Relaxed structures from a DFT study of N on O's site in amorphous In-Ga oxide (In:Ga = 1:2)

They can include metastable forms and reference structures, such as a clean host or a free molecule. Learned potentials proposed many of the starting structures, and made any amorphous part.

A periodic cell (Ga48In24NO107, charge +1), relaxed in r2SCAN:
180
Lattice="12.9683 0 0 0 12.9683 0 0 0 12.9683" pbc="T T T"
O 8.323 2.048 0.145
O 11.016 10.2 0.139
O 6.481 12.584 0.051
O 6.929 4.76 0.178
In 8.662 6.007 0.272
In 10.578 3.244 0.598
O 10.322 7.242 0.596
O 3.48 11.235 0.577
Ga 4.737 12.561 0.641
In 3.772 5.894 0.71
Ga 4.411 2.529 0.792
O 12.195 4.894 0.849
Ga 1.375 11.66 0.823
O 9.24 12.072 0.883
Ga 7.965 0.417 0.968
O 5.345 8.969 0.98
Ga 0.956 4.213 1.123
O 1.101 9.852 1.109
O 12.505 12.191 1.235
Ga 7.279 9.149 1.341
Ga 7.292 3.563 1.478
O 6.042 2.172 1.629
Ga 11.743 6.596 1.579
O 1.711 0.297 1.669
O 9.097 4.218 1.699
O 7.663 7.259 1.746
O 11.035 1.623 1.774
Ga 11.092 11.107 1.759
Ga 12.792 0.914 1.909
O 3.058 7.572 1.873
O 0.553 2.708 2.094
O 2.114 5.141 2.17
O 3.326 2.526 2.277
O 4.876 5.301 2.338
Ga 4.401 8.606 2.543
O 8.817 9.406 2.511
O 6.599 10.772 2.504
O 4.606 12.953 2.472
O 0.103 7.305 2.599
Ga 0.493 9.298 2.843
O 8.001 0.574 2.856
Ga 2.952 0.832 2.874
O 10.468 6.302 3.032
O 11.676 9.701 2.956
Ga 8.98 7.668 3.123
Ga 1.838 6.811 3.15
O 7.039 4.159 3.272
In 8.418 11.355 3.303
O 10.454 11.934 3.35
Ga 6.192 5.934 3.523
Ga 5.224 11.469 3.485
In 10.136 1.068 3.597
In 3.595 4.165 3.611
In 6.164 1.463 3.705
O 5.539 7.775 3.736
O 4.041 10.094 3.69
O 1.192 10.984 3.658
In 9.044 4.591 3.79
O 12.653 0.99 3.895
Ga 0.376 2.734 3.97
O 1.715 8.488 4.043
O 7.978 6.449 4.285
O 10.016 2.943 4.439
O 2.579 0.447 4.62
O 12.462 4.174 4.596
O 2.493 5.732 4.642
O 4.484 2.479 4.74
Ga 11.254 6.603 4.702
Ga 2.366 10.05 4.812
O 5.837 12.578 4.795
O 10.01 8.024 4.938
In 10.951 10.058 4.903
O 5.12 5.282 4.995
In 0.685 12.488 5.042
O 1.886 3.125 5.058
O 8.938 10.632 5.21
O 7.181 2.324 5.311
O 12.915 6.577 5.335
O 9.553 0.469 5.58
Ga 0.921 4.933 5.641
In 5.319 8.622 5.604
O 10.14 5.491 5.76
Ga 3.075 1.752 5.903
In 5.734 3.609 6.06
Ga 8.75 6.864 6.078
O 3.38 9.187 6.112
O 12.484 9.209 6.109
In 10.985 3.548 6.23
Ga 3.651 5.962 6.231
O 11.918 11.754 6.248
O 7.435 8.232 6.409
O 1.594 11.097 6.352
Ga 8.305 1.503 6.466
Ga 7.892 10.017 6.525
O 6.086 10.378 6.531
O 11.978 1.712 6.723
Ga 0.494 7.713 6.688
Ga 10.891 0.221 6.796
In 5.453 12.311 6.889
O 1.872 6.293 6.996
O 4.819 7.156 7.023
O 3.862 4.287 7.089
O 7.66 5.731 7.13
O 1.738 1.102 7.219
O 4.393 1.113 7.219
O 0.088 4.084 7.224
O 9.25 2.816 7.352
Ga 0.045 10.532 7.415
O 7.342 0.294 7.517
Ga 2.948 9.754 7.788
Ga 0.433 2.285 7.895
O 9.612 7.753 8.01
O 3.691 11.447 8.029
O 6.179 3.216 8.053
O 1.258 8.961 8.087
O 8.752 10.527 8.076
O 12.507 6.883 8.156
In 6.583 7.232 8.166
O 10.002 0.004 8.414
In 8.041 4.161 8.41
Ga 2.369 12.716 8.422
In 1.112 5.323 8.738
Ga 4.601 4.507 8.764
Ga 10.779 6.585 8.79
Ga 10.001 9.389 8.821
O 11.8 9.738 8.77
Ga 8.227 12.194 8.763
O 10.003 4.966 8.934
O 0.829 11.69 8.916
In 5.165 1.564 9.161
O 3.967 8.981 9.189
O 6.207 11.735 9.213
O 5.922 5.677 9.344
O 12.57 1.399 9.404
O 1.396 3.291 9.393
Ga 0.023 8.339 9.538
O 3.12 5.421 9.603
O 6.725 8.782 9.619
Ga 5.374 10.114 9.604
O 3.214 0.564 9.896
Ga 10.94 0.615 9.872
O 4.544 3.258 10.135
O 1.177 7.001 10.294
O 11.47 7.23 10.445
In 3.328 7.347 10.429
O 7.918 3.8 10.484
Ga 10.238 4.065 10.51
O 12.195 4.305 10.469
O 6.623 1.142 10.634
O 9.552 9.306 10.644
Ga 0.099 11.416 10.633
Ga 0.03 2.625 10.723
O 8.366 12.152 10.653
N 10.134 2.118 10.761
O 11.352 12.076 10.847
In 2.79 3.762 11.104
Ga 7.817 8.582 11.129
O 0.189 9.576 11.069
Ga 6.531 12.255 11.131
Ga 8.109 2.141 11.267
In 6.262 5.304 11.33
O 7.853 6.803 11.429
O 5.259 10.718 11.375
Ga 2.453 0.628 11.581
In 12.786 5.849 11.707
O 11.251 2.076 11.819
O 1.432 2.162 11.859
O 4.611 6.556 11.882
O 1.355 12.119 11.897
O 2.9 8.777 11.98
In 9.584 11.179 12.001
In 11.036 8.468 12.081
O 10.05 4.742 12.168
O 1.575 4.902 12.441
Ga 1.159 8.853 12.545
O 7.835 9.67 12.602
O 3.928 1.006 12.717
Ga 4.269 9.805 12.68
O 4.118 3.975 12.759
O 12.879 7.542 12.891

A periodic cell (Ga48In24NO107, charge +1), relaxed in HSE06:
180
Lattice="12.9683 0 0 0 12.9683 0 0 0 12.9683" pbc="T T T"
O 6.462 12.592 0.034
O 8.265 2.052 0.145
O 11.003 10.198 0.137
O 6.912 4.777 0.186
In 8.662 6.007 0.293
O 3.479 11.239 0.549
In 10.579 3.26 0.607
O 10.339 7.226 0.577
Ga 4.724 12.566 0.631
In 3.803 5.877 0.736
Ga 4.386 2.524 0.814
Ga 1.361 11.67 0.81
O 9.239 12.097 0.839
O 12.186 4.899 0.852
Ga 7.947 0.41 0.956
O 5.362 8.983 0.994
Ga 0.944 4.226 1.125
O 1.097 9.863 1.091
O 12.498 12.204 1.226
Ga 7.305 9.154 1.336
Ga 7.281 3.561 1.469
Ga 11.745 6.593 1.579
O 1.699 0.29 1.677
O 6.016 2.185 1.656
O 9.087 4.212 1.703
O 7.689 7.275 1.74
O 11.034 1.647 1.78
Ga 11.096 11.114 1.751
Ga 12.784 0.922 1.908
O 3.093 7.554 1.889
O 0.547 2.713 2.089
O 2.111 5.14 2.168
O 3.313 2.508 2.302
O 4.861 5.278 2.378
O 8.824 9.402 2.528
O 6.62 10.772 2.524
O 4.59 12.933 2.464
O 0.119 7.314 2.57
Ga 4.433 8.588 2.554
O 7.985 0.562 2.846
Ga 0.507 9.295 2.827
Ga 2.944 0.811 2.881
O 10.47 6.309 3.032
O 11.701 9.737 2.974
Ga 1.848 6.808 3.144
Ga 8.973 7.661 3.135
O 7.046 4.159 3.268
In 8.428 11.344 3.313
O 10.431 11.954 3.314
Ga 5.23 11.464 3.48
In 10.104 1.073 3.571
In 3.573 4.143 3.625
Ga 6.175 5.893 3.574
O 1.231 10.967 3.627
In 6.155 1.456 3.708
O 4.065 10.077 3.689
In 9.035 4.59 3.78
O 5.539 7.744 3.764
O 12.662 0.983 3.887
Ga 0.38 2.724 3.963
O 1.713 8.479 4.041
O 7.978 6.437 4.295
O 9.994 2.94 4.419
O 2.551 0.438 4.624
O 12.456 4.153 4.601
O 2.488 5.717 4.644
O 4.46 2.457 4.748
Ga 11.242 6.579 4.71
Ga 2.382 10.034 4.804
O 5.798 12.589 4.791
O 10.008 8.006 4.944
In 10.955 10.025 4.909
O 1.881 3.119 5.048
O 5.115 5.231 5.028
In 0.67 12.444 4.985
O 8.966 10.622 5.211
O 7.148 2.305 5.324
O 12.904 6.566 5.335
O 9.566 0.484 5.567
Ga 0.914 4.926 5.632
In 5.332 8.631 5.607
O 10.133 5.47 5.753
Ga 3.054 1.73 5.905
In 5.68 3.544 6.096
Ga 8.753 6.858 6.088
O 3.405 9.206 6.113
O 12.477 9.2 6.112
In 10.977 3.526 6.197
Ga 3.658 5.952 6.233
O 11.922 11.755 6.227
O 1.578 11.088 6.313
O 7.444 8.233 6.422
Ga 8.302 1.493 6.455
Ga 7.911 10.012 6.524
O 6.114 10.393 6.483
O 11.975 1.726 6.734
Ga 0.488 7.707 6.685
Ga 10.903 0.223 6.78
In 5.458 12.308 6.888
O 1.881 6.313 6.983
O 4.833 7.156 7
O 3.852 4.298 7.124
O 4.418 1.118 7.223
O 0.111 4.095 7.217
O 7.692 5.754 7.181
O 1.76 1.141 7.259
O 9.24 2.821 7.326
Ga 0.056 10.535 7.398
O 7.356 0.268 7.5
Ga 2.961 9.754 7.789
Ga 0.43 2.309 7.902
O 9.656 7.756 8.006
O 3.675 11.46 7.995
O 6.175 3.237 8.076
O 1.266 8.973 8.073
O 8.77 10.52 8.072
O 12.526 6.879 8.164
In 6.573 7.225 8.163
O 10.011 0.014 8.4
In 8.057 4.15 8.404
Ga 2.372 12.724 8.426
In 1.148 5.345 8.714
Ga 4.601 4.516 8.792
Ga 10.796 6.58 8.801
Ga 10.021 9.386 8.82
O 11.815 9.745 8.761
Ga 8.241 12.186 8.752
O 0.83 11.705 8.902
O 10.003 4.972 8.963
In 5.147 1.574 9.172
O 3.977 8.981 9.194
O 6.208 11.707 9.206
O 12.554 1.436 9.409
O 1.364 3.341 9.413
O 5.893 5.709 9.368
Ga 0.036 8.355 9.53
O 3.121 5.436 9.623
O 6.74 8.759 9.622
Ga 5.397 10.089 9.621
O 3.221 0.551 9.902
Ga 10.932 0.635 9.862
O 4.503 3.248 10.133
O 1.195 7.02 10.282
In 3.342 7.348 10.449
O 11.488 7.251 10.443
O 7.893 3.804 10.469
Ga 10.227 4.067 10.533
O 12.164 4.312 10.535
O 6.628 1.131 10.605
O 9.571 9.307 10.643
Ga 0.102 11.429 10.615
O 8.366 12.134 10.636
Ga 0.017 2.648 10.732
N 10.119 2.119 10.78
O 11.357 12.092 10.828
In 2.776 3.775 11.115
Ga 7.841 8.59 11.128
O 0.212 9.596 11.052
Ga 6.537 12.249 11.115
Ga 8.095 2.156 11.267
In 6.297 5.353 11.335
O 5.281 10.698 11.38
O 7.869 6.82 11.457
Ga 2.449 0.637 11.577
In 12.824 5.88 11.684
O 11.203 2.08 11.823
O 1.428 2.165 11.838
O 4.609 6.543 11.904
O 1.345 12.135 11.89
O 2.914 8.774 11.988
In 9.605 11.197 11.985
In 11.04 8.468 12.086
O 9.984 4.711 12.19
O 1.552 4.894 12.439
Ga 1.167 8.871 12.526
O 7.852 9.67 12.6
O 3.91 1.013 12.728
Ga 4.281 9.803 12.688
O 4.073 3.965 12.788
O 12.889 7.56 12.866

A periodic cell (Ga48In24NO107, net moment 1 μB), relaxed in r2SCAN:
180
Lattice="12.9683 0 0 0 12.9683 0 0 0 12.9683" pbc="T T T"
O 11.012 10.177 0.138
O 6.555 12.548 0.053
O 6.88 4.821 0.229
In 8.646 5.977 0.25
In 10.395 3.107 0.536
O 10.324 7.184 0.526
O 3.55 11.209 0.591
Ga 4.442 2.494 0.723
In 3.728 5.846 0.72
Ga 4.82 12.511 0.67
O 12.167 4.937 0.809
Ga 1.294 11.694 0.805
O 9.288 12.024 0.909
Ga 8.036 0.416 0.954
O 5.344 8.909 0.964
Ga 0.879 4.193 1.127
O 1.086 9.883 1.066
Ga 12.608 1.16 1.186
O 12.449 12.274 1.158
Ga 7.269 9.118 1.342
O 1.72 0.37 1.438
O 6.08 2.21 1.614
Ga 7.124 3.742 1.629
Ga 11.711 6.579 1.576
O 9.001 4.182 1.729
Ga 11.052 11.171 1.733
O 7.675 7.241 1.751
O 10.887 1.621 1.856
O 3.037 7.541 1.879
O 0.493 2.66 2.077
O 3.321 2.534 2.181
O 2.06 5.121 2.171
O 4.874 5.263 2.345
O 4.582 0.007 2.478
Ga 4.378 8.592 2.522
O 8.777 9.401 2.53
O 6.553 10.76 2.474
O 0.067 7.316 2.581
O 7.967 0.534 2.836
Ga 2.857 0.848 2.754
Ga 0.466 9.305 2.795
O 11.663 9.734 2.913
O 10.441 6.298 3.035
Ga 1.792 6.805 3.151
Ga 8.947 7.667 3.154
In 8.374 11.365 3.295
O 6.996 4.203 3.423
O 10.428 11.898 3.39
Ga 5.178 11.453 3.462
In 3.532 4.136 3.586
Ga 6.147 5.954 3.589
O 1.193 10.997 3.568
In 10.254 1.036 3.722
In 6.13 1.395 3.68
O 5.518 7.778 3.732
O 4.009 10.073 3.67
In 9.054 4.592 3.814
Ga 0.275 2.655 3.935
O 1.674 8.498 4.016
O 12.445 1.035 4.189
O 7.968 6.462 4.323
O 2.48 0.482 4.511
O 9.912 2.921 4.548
O 12.394 4.133 4.573
O 2.446 5.719 4.634
O 4.433 2.463 4.688
Ga 11.241 6.609 4.704
Ga 2.326 10.06 4.782
O 5.815 12.521 4.79
O 10.009 8.036 4.935
In 10.919 10.081 4.868
In 0.604 12.469 4.944
O 1.834 3.118 4.977
O 5.06 5.289 5.013
O 8.888 10.622 5.197
O 7.105 2.24 5.313
O 12.91 6.547 5.315
Ga 0.876 4.871 5.581
In 5.288 8.629 5.597
O 9.554 0.454 5.662
Ga 2.998 1.736 5.842
O 10.146 5.505 5.788
In 5.681 3.574 6.013
Ga 8.756 6.864 6.119
O 3.336 9.177 6.081
O 12.472 9.197 6.072
Ga 3.611 5.968 6.223
In 10.961 3.54 6.278
O 1.543 11.123 6.268
O 11.868 11.734 6.266
O 7.424 8.221 6.414
Ga 8.282 1.513 6.474
Ga 7.868 10.006 6.523
O 6.059 10.351 6.548
Ga 0.486 7.705 6.659
Ga 10.893 0.21 6.88
In 5.444 12.293 6.889
O 11.878 1.762 7
O 1.884 6.371 7.001
O 4.8 7.163 7
O 4.357 1.096 7.141
O 3.797 4.285 7.069
O 1.702 1.138 7.232
O 0.112 4.096 7.204
O 7.673 5.734 7.181
O 9.176 2.837 7.388
Ga 0.023 10.53 7.377
O 7.332 0.292 7.537
Ga 2.949 9.72 7.774
Ga 0.419 2.301 8.038
O 6.132 3.24 8.004
O 9.617 7.716 8.005
O 3.643 11.431 7.952
O 12.497 6.877 8.142
O 1.24 8.987 8.068
O 8.74 10.505 8.068
In 6.551 7.226 8.159
Ga 2.341 12.704 8.364
In 7.995 4.167 8.479
O 10.024 12.904 8.494
Ga 4.598 4.503 8.719
In 1.145 5.326 8.694
O 11.781 9.717 8.747
Ga 10.776 6.548 8.802
Ga 9.988 9.366 8.805
Ga 8.229 12.178 8.767
O 0.787 11.704 8.872
O 10.011 4.92 8.992
In 5.106 1.544 9.092
O 3.978 8.966 9.166
O 6.189 11.693 9.167
O 1.373 3.315 9.415
O 5.819 5.74 9.357
Ga 0.016 8.333 9.511
O 12.586 1.396 9.615
O 3.115 5.422 9.588
O 6.741 8.761 9.616
Ga 5.396 10.079 9.586
O 3.259 0.476 9.837
Ga 10.924 0.625 9.963
O 4.522 3.237 10.066
O 1.179 7.002 10.273
N 9.783 2.088 10.449
O 11.478 7.184 10.449
In 3.333 7.34 10.413
O 7.568 3.813 10.5
Ga 10.365 3.951 10.506
O 6.503 1.073 10.588
O 12.223 4.193 10.612
O 9.553 9.266 10.632
Ga 0.095 11.437 10.605
O 8.329 12.095 10.655
O 11.346 12.078 10.917
Ga 0.13 2.538 10.994
O 0.181 9.587 11.028
Ga 7.936 2.139 11.149
In 2.835 3.788 11.081
Ga 7.822 8.539 11.127
Ga 6.504 12.221 11.122
In 6.174 5.269 11.35
O 7.818 6.766 11.421
O 5.277 10.688 11.358
Ga 2.595 0.539 11.563
In 12.835 5.843 11.715
O 1.743 2.135 11.831
O 4.557 6.558 11.907
O 2.903 8.801 11.941
O 1.386 12.096 11.853
In 9.553 11.128 12.005
O 9.896 4.571 12.131
In 11.065 8.459 12.065
O 12.105 2.09 12.549
O 1.605 4.871 12.467
Ga 1.165 8.887 12.5
O 7.836 9.632 12.601
O 4.083 0.94 12.668
O 4.226 3.976 12.706
Ga 4.285 9.785 12.672
O 8.461 1.905 12.918
O 12.91 7.565 12.863

A periodic cell (Ga48In24NO107, net moment 1 μB), relaxed in HSE06:
180
Lattice="12.9683 0 0 0 12.9683 0 0 0 12.9683" pbc="T T T"
O 6.539 12.553 0.035
O 11.013 10.179 0.126
O 6.863 4.844 0.23
In 8.654 5.973 0.27
In 10.313 3.058 0.523
O 10.338 7.174 0.518
O 3.568 11.206 0.568
Ga 4.417 2.49 0.748
In 3.768 5.832 0.742
Ga 4.81 12.518 0.656
O 12.185 4.97 0.798
Ga 1.262 11.709 0.793
Ga 8.022 0.39 0.946
O 9.296 12.029 0.874
O 5.364 8.913 0.977
Ga 0.874 4.21 1.127
O 1.084 9.899 1.052
Ga 12.577 1.182 1.17
O 12.433 12.297 1.154
Ga 7.296 9.117 1.337
O 1.72 0.357 1.45
O 6.056 2.24 1.644
Ga 11.717 6.581 1.579
Ga 7.062 3.793 1.657
O 8.963 4.179 1.727
O 7.706 7.252 1.746
Ga 11.043 11.18 1.721
O 10.868 1.633 1.863
O 3.079 7.514 1.9
O 0.478 2.666 2.061
O 3.309 2.516 2.21
O 2.069 5.117 2.172
O 4.888 5.229 2.373
Ga 4.407 8.583 2.532
O 8.786 9.398 2.543
O 6.57 10.747 2.501
O 4.582 12.963 2.468
O 0.085 7.328 2.56
O 7.937 0.502 2.822
Ga 2.858 0.824 2.76
Ga 0.478 9.306 2.783
O 11.683 9.766 2.922
O 10.447 6.298 3.038
Ga 1.803 6.802 3.148
Ga 8.948 7.663 3.164
In 8.379 11.352 3.31
O 10.409 11.907 3.368
O 7.004 4.218 3.453
Ga 5.184 11.448 3.457
In 3.516 4.12 3.597
O 1.214 10.985 3.555
In 10.259 1.031 3.72
In 6.125 1.382 3.682
Ga 6.133 5.934 3.651
O 4.024 10.063 3.665
In 9.054 4.594 3.8
O 5.516 7.757 3.761
Ga 0.272 2.639 3.918
O 1.68 8.494 4.009
O 12.443 1.023 4.188
O 7.975 6.461 4.333
O 2.459 0.469 4.513
O 9.895 2.918 4.523
O 12.382 4.106 4.572
O 2.432 5.699 4.644
O 4.41 2.447 4.701
Ga 11.234 6.591 4.714
Ga 2.336 10.05 4.778
O 5.773 12.53 4.79
O 10.015 8.022 4.938
In 10.928 10.06 4.866
In 0.593 12.44 4.907
O 1.822 3.103 4.958
O 5.042 5.25 5.041
O 8.916 10.613 5.2
O 7.073 2.222 5.323
O 12.904 6.531 5.319
Ga 0.863 4.849 5.56
In 5.298 8.642 5.604
O 9.568 0.471 5.657
Ga 2.979 1.715 5.84
O 10.14 5.486 5.781
In 5.633 3.525 6.042
Ga 8.763 6.861 6.128
O 3.36 9.203 6.084
O 12.47 9.19 6.071
In 10.946 3.518 6.245
Ga 3.608 5.964 6.236
O 1.53 11.12 6.24
O 11.872 11.736 6.253
O 7.436 8.222 6.428
Ga 8.275 1.505 6.465
Ga 7.889 10.001 6.524
O 6.088 10.365 6.505
Ga 0.482 7.7 6.659
Ga 10.908 0.216 6.87
In 5.448 12.288 6.892
O 11.88 1.779 6.999
O 1.905 6.419 7.011
O 4.817 7.164 6.978
O 3.787 4.297 7.102
O 4.371 1.092 7.152
O 0.145 4.109 7.192
O 7.699 5.751 7.218
O 1.72 1.168 7.26
O 9.163 2.843 7.363
Ga 0.032 10.531 7.364
O 7.345 0.264 7.519
Ga 2.956 9.721 7.778
O 3.631 11.439 7.934
Ga 0.422 2.331 8.042
O 6.124 3.252 8.019
O 9.655 7.717 8
O 12.513 6.874 8.149
O 1.244 9.006 8.061
O 8.759 10.498 8.067
In 6.546 7.218 8.152
Ga 2.342 12.711 8.369
In 8.003 4.158 8.47
O 10.031 12.917 8.479
Ga 4.597 4.509 8.745
In 1.177 5.348 8.674
O 11.794 9.721 8.739
Ga 10.793 6.546 8.813
Ga 10.007 9.36 8.803
Ga 8.243 12.17 8.756
O 0.786 11.723 8.861
O 10.002 4.932 9.017
In 5.076 1.551 9.103
O 3.984 8.962 9.172
O 6.194 11.662 9.158
O 1.343 3.36 9.43
O 5.807 5.759 9.367
Ga 0.029 8.343 9.507
O 12.571 1.434 9.611
O 3.118 5.433 9.609
O 6.753 8.735 9.618
Ga 5.415 10.053 9.598
O 3.256 0.468 9.847
Ga 10.925 0.639 9.948
O 4.487 3.228 10.066
O 1.193 7.016 10.266
N 9.77 2.096 10.444
O 11.495 7.204 10.447
In 3.338 7.339 10.434
O 7.55 3.813 10.485
Ga 10.355 3.966 10.526
O 6.502 1.058 10.556
O 9.569 9.266 10.63
Ga 0.098 11.447 10.589
O 8.332 12.081 10.64
O 12.199 4.214 10.653
O 11.351 12.092 10.896
Ga 0.105 2.563 11.002
O 0.21 9.607 11.009
Ga 7.914 2.141 11.136
In 2.822 3.799 11.093
Ga 7.844 8.544 11.125
Ga 6.51 12.209 11.103
In 6.217 5.323 11.345
O 7.844 6.777 11.444
O 5.304 10.664 11.359
Ga 2.581 0.553 11.565
In 12.86 5.864 11.714
O 1.721 2.141 11.812
O 4.561 6.543 11.919
O 1.372 12.112 11.851
O 2.92 8.794 11.954
In 9.572 11.135 11.985
In 11.069 8.456 12.072
O 9.848 4.539 12.152
O 12.063 2.091 12.542
O 1.593 4.867 12.462
Ga 1.175 8.91 12.483
O 7.856 9.629 12.599
O 4.064 0.951 12.678
O 4.183 3.965 12.736
Ga 4.306 9.779 12.677
O 12.92 7.591 12.839
O 8.442 1.872 12.896

A periodic cell (Ga48In24NO107, charge -1), relaxed in r2SCAN:
180
Lattice="12.9683 0 0 0 12.9683 0 0 0 12.9683" pbc="T T T"
O 8.21 2.024 0.099
O 11.006 10.197 0.148
O 6.525 12.516 0.054
O 6.908 4.803 0.233
In 8.688 5.949 0.244
In 10.337 2.953 0.29
O 10.307 7.239 0.589
O 3.531 11.209 0.571
Ga 4.417 2.498 0.735
In 3.663 5.834 0.706
Ga 4.796 12.513 0.682
O 12.209 4.999 0.806
Ga 1.282 11.712 0.786
O 9.284 12.086 0.859
Ga 7.97 0.397 0.975
O 5.344 8.916 0.962
Ga 0.861 4.181 1.138
O 1.077 9.902 1.057
Ga 12.637 1.19 1.236
O 12.449 12.296 1.162
Ga 7.272 9.102 1.344
O 1.71 0.384 1.44
Ga 7.278 3.538 1.456
O 6.014 2.161 1.642
O 9.113 4.13 1.625
Ga 11.712 6.595 1.593
Ga 11.054 11.196 1.731
O 10.864 1.609 1.79
O 7.677 7.22 1.757
O 3.012 7.557 1.866
O 0.504 2.678 2.147
O 3.296 2.542 2.195
O 2.031 5.125 2.193
O 4.811 5.297 2.336
Ga 4.384 8.562 2.517
O 8.76 9.394 2.549
O 6.549 10.767 2.484
O 4.541 12.951 2.492
O 0.065 7.35 2.584
Ga 2.837 0.855 2.768
Ga 0.474 9.321 2.79
O 7.939 0.519 2.853
O 11.673 9.767 2.923
O 10.451 6.271 3.049
O 7.044 4.165 3.243
Ga 1.785 6.813 3.155
Ga 8.95 7.65 3.154
In 8.36 11.36 3.325
O 10.402 11.909 3.371
Ga 6.178 5.895 3.494
Ga 5.171 11.445 3.473
In 3.535 4.146 3.591
O 1.211 11.01 3.569
In 10.261 1.052 3.683
In 6.103 1.407 3.683
In 9.075 4.552 3.698
O 5.543 7.751 3.707
O 4.022 10.047 3.678
Ga 0.279 2.672 3.992
O 1.672 8.508 4.018
O 12.449 1.035 4.165
O 7.982 6.398 4.305
O 2.459 0.504 4.527
O 9.937 2.931 4.525
O 12.403 4.153 4.621
O 2.471 5.74 4.639
O 4.427 2.468 4.707
Ga 11.235 6.594 4.725
Ga 2.333 10.057 4.785
O 5.795 12.525 4.799
O 9.998 8.026 4.918
In 10.917 10.066 4.873
O 1.836 3.141 5.033
O 5.109 5.268 4.976
In 0.597 12.47 4.954
O 8.896 10.618 5.215
O 7.115 2.261 5.287
O 12.918 6.567 5.307
O 9.567 0.458 5.641
Ga 0.888 4.895 5.639
In 5.295 8.603 5.569
O 10.161 5.52 5.835
Ga 3.002 1.745 5.864
In 5.702 3.584 6.023
Ga 8.726 6.802 6.095
O 3.344 9.159 6.077
O 12.456 9.192 6.088
Ga 3.622 5.958 6.211
In 10.952 3.55 6.289
O 1.537 11.11 6.264
O 11.863 11.737 6.272
Ga 8.283 1.509 6.443
O 7.43 8.191 6.404
Ga 7.875 9.977 6.534
O 6.067 10.329 6.528
Ga 0.473 7.697 6.68
Ga 10.883 0.216 6.894
In 5.447 12.274 6.899
O 11.889 1.753 6.972
O 1.857 6.305 7.003
O 4.807 7.148 6.986
O 3.832 4.287 7.062
O 1.699 1.125 7.237
O 4.357 1.082 7.155
O 0.075 4.093 7.241
O 7.66 5.706 7.204
O 9.172 2.837 7.344
Ga 0.018 10.531 7.382
O 7.334 0.29 7.515
Ga 2.949 9.699 7.769
O 3.641 11.41 7.936
Ga 0.405 2.288 8.046
O 6.149 3.237 8.013
O 9.592 7.72 8.047
O 1.241 8.967 8.066
O 8.745 10.509 8.069
O 12.481 6.881 8.154
In 6.558 7.217 8.167
Ga 2.355 12.697 8.36
In 8.028 4.133 8.497
O 10.013 12.944 8.511
Ga 4.601 4.508 8.726
In 1.098 5.303 8.742
Ga 10.759 6.545 8.819
Ga 9.986 9.367 8.82
O 11.78 9.723 8.752
Ga 8.244 12.196 8.756
O 0.795 11.702 8.865
O 10.042 4.893 8.967
In 5.136 1.543 9.096
O 6.169 11.699 9.146
O 3.983 8.951 9.159
O 1.415 3.277 9.393
O 5.777 5.775 9.384
Ga 0.002 8.329 9.53
O 12.556 1.412 9.621
O 3.097 5.415 9.583
O 6.75 8.769 9.611
Ga 5.395 10.077 9.577
O 3.295 0.442 9.831
Ga 10.846 0.723 10.024
O 4.528 3.233 10.057
O 1.168 7.001 10.286
In 3.323 7.33 10.413
O 7.557 3.828 10.51
Ga 10.399 3.91 10.488
O 11.468 7.203 10.458
O 6.536 1.079 10.593
O 12.284 4.213 10.553
O 9.555 9.283 10.648
Ga 0.068 11.463 10.589
O 8.308 12.068 10.639
N 9.852 2.116 10.764
O 11.329 12.109 10.899
Ga 0.169 2.543 10.98
O 0.177 9.611 11.021
In 2.85 3.797 11.08
Ga 7.821 8.553 11.139
Ga 6.495 12.225 11.116
Ga 7.992 2.156 11.155
O 5.275 10.681 11.346
In 6.176 5.28 11.373
O 7.814 6.782 11.441
Ga 2.614 0.528 11.544
O 1.792 2.13 11.796
In 12.791 5.825 11.759
O 1.374 12.11 11.839
O 4.538 6.556 11.916
O 2.898 8.808 11.93
In 9.579 11.162 11.983
O 10.033 4.695 12.092
In 11.049 8.466 12.088
O 1.626 4.878 12.483
Ga 1.158 8.904 12.489
O 12.276 2.199 12.629
O 7.838 9.638 12.615
O 4.077 0.938 12.674
O 4.237 3.973 12.705
Ga 4.283 9.784 12.666
O 12.901 7.59 12.854
